Relaxed crystal structures

In2ZrI6 (P21/c), relaxed in r2SCAN+rVV10:
{"group": "P2_1/c", "cell": {"a": 7.652, "b": 8.337, "c": 13.19, "beta": 123.53}, "sites": [["In", "4e", 0.2969, 0.1012, 0.7644], ["Zr", "2a", 0, 0, 0], ["I", "4e", 0.1424, 0.0175, 0.2511], ["I", "4e", 0.2252, 0.705, 0.0488], ["I", "4e", 0.3576, 0.183, 0.0485]]}

Mg2ZrI6 (P21/m), relaxed in r2SCAN+rVV10:
{"group": "P2_1/m", "cell": {"a": 21.345, "b": 3.989, "c": 10.066, "beta": 135.1}, "sites": [["Zr", "2e", 0.0629, 0.25, 0.0088], ["Mg", "2e", 0.2484, 0.75, 0.0112], ["Mg", "2e", 0.4161, 0.25, 0.0045], ["I", "2e", 0.1282, 0.75, 0.301], ["I", "2e", 0.2663, 0.25, 0.2411], ["I", "2e", 0.4404, 0.75, 0.2455], ["I", "2e", 0.6072, 0.25, 0.2357], ["I", "2e", 0.7753, 0.75, 0.2293], ["I", "2e", 0.943, 0.25, 0.2257]]}

In2ZrI6 (P21/c), relaxed in r2SCAN:
{"group": "P2_1/c", "cell": {"a": 7.789, "b": 8.637, "c": 13.315, "beta": 123.31}, "sites": [["In", "4e", 0.3029, 0.1085, 0.7723], ["Zr", "2a", 0, 0, 0], ["I", "4e", 0.136, 0.023, 0.2484], ["I", "4e", 0.2236, 0.7151, 0.0521], ["I", "4e", 0.3531, 0.1758, 0.0482]]}
